Relaxed structures: I41/amd Sn(110) on P4/mmm FeNi(101)

3 cells of Sn(110) on 4 of FeNi(101), with [1-1-3] along [1-2-1]; the film is strained by +4.9% and +4.6% in the plane and −3.2% along its normal. The learned potential PET-MAD placed the film on the substrate, for up to three pairs of terminations. DFT then relaxed up to 6 Å on each side of the interface, with the rest of the substrate held and the rest of the film rigid, and the same atoms of each slab alone.

The interface (Fe24Ni24Sn18), relaxed in r2SCAN+rVV10:
66
Lattice="4.9959 4.3291 0 -4.9959 4.3291 0 0 0 35.84" pbc="T T F"
Ni -2.498 2.895 6.81
Ni 0 2.895 6.81
Ni 2.498 2.895 6.81
Fe -3.747 5.06 6.81
Fe -1.249 5.06 6.81
Fe 1.249 5.06 6.81
Fe 3.747 5.06 6.81
Ni 0 7.224 6.81
Ni 0 0.007 8.85
Fe -1.249 2.172 8.85
Fe 1.249 2.172 8.85
Ni -2.498 4.337 8.85
Ni 0 4.337 8.85
Ni 2.498 4.337 8.85
Fe -1.249 6.501 8.85
Fe 1.249 6.501 8.85
Ni 0 1.449 10.89
Fe -3.747 3.613 10.89
Fe -1.249 3.613 10.89
Fe 1.249 3.613 10.89
Fe 3.747 3.613 10.89
Ni -2.498 5.778 10.89
Ni 0 5.778 10.89
Ni 2.498 5.778 10.89
Ni -2.501 2.891 12.93
Ni -0.003 2.905 12.924
Ni 2.504 2.904 12.925
Fe -3.746 5.059 12.923
Fe -1.246 5.063 12.941
Fe 3.746 5.062 12.94
Ni 0.005 7.219 12.931
Fe 1.251 5.069 12.957
Fe 1.253 2.178 14.913
Fe -1.261 2.165 14.962
Ni -2.502 4.315 14.957
Ni -0.001 4.328 14.996
Ni 2.507 4.325 14.995
Fe -1.229 6.492 14.968
Fe 1.253 6.484 15.024
Ni 0.01 8.643 14.956
Ni 0.036 1.449 16.884
Ni -2.532 5.776 16.89
Fe -3.748 3.609 17.038
Fe -1.267 3.587 16.995
Fe 1.255 3.581 17.014
Fe 3.768 3.586 17.009
Ni -0.029 5.747 17.077
Ni 2.541 5.747 17.066
Sn -0.581 1.134 19.204
Sn -1.83 5.55 19.198
Sn 1.287 5.532 19.257
Sn 0.431 3.291 21.14
Sn -2.86 3.399 21.165
Sn 3.772 3.331 21.268
Sn 1.306 1.198 23.169
Sn -0.299 5.481 23.178
Sn 2.932 5.554 23.177
Sn -1.22 3.368 25.177
Sn 2.11 3.368 25.177
Sn 0.445 7.697 25.177
Sn -0.378 1.205 27.236
Sn -2.043 5.534 27.236
Sn 1.288 5.534 27.236
Sn -2.852 3.359 29.102
Sn 0.479 3.359 29.102
Sn 3.809 3.359 29.102

The strained slab of I41/amd Sn(110) alone (Sn18), relaxed in r2SCAN+rVV10:
18
Lattice="4.9959 4.3291 0 -4.9959 4.3291 0 0 0 23.04" pbc="T T F"
Sn 0.844 1.417 6.601
Sn -0.821 5.746 6.601
Sn 2.51 5.746 6.601
Sn -2.422 3.85 8.394
Sn 0.908 3.85 8.394
Sn 4.239 3.85 8.394
Sn -1.231 1.789 10.503
Sn -2.897 6.118 10.503
Sn 0.434 6.118 10.503
Sn -4.15 4.113 12.478
Sn -0.819 4.113 12.478
Sn 2.511 4.113 12.478
Sn 0.023 1.951 14.537
Sn -1.642 6.28 14.537
Sn 1.689 6.28 14.537
Sn -2.451 4.104 16.403
Sn 0.88 4.104 16.403
Sn 4.21 4.104 16.403
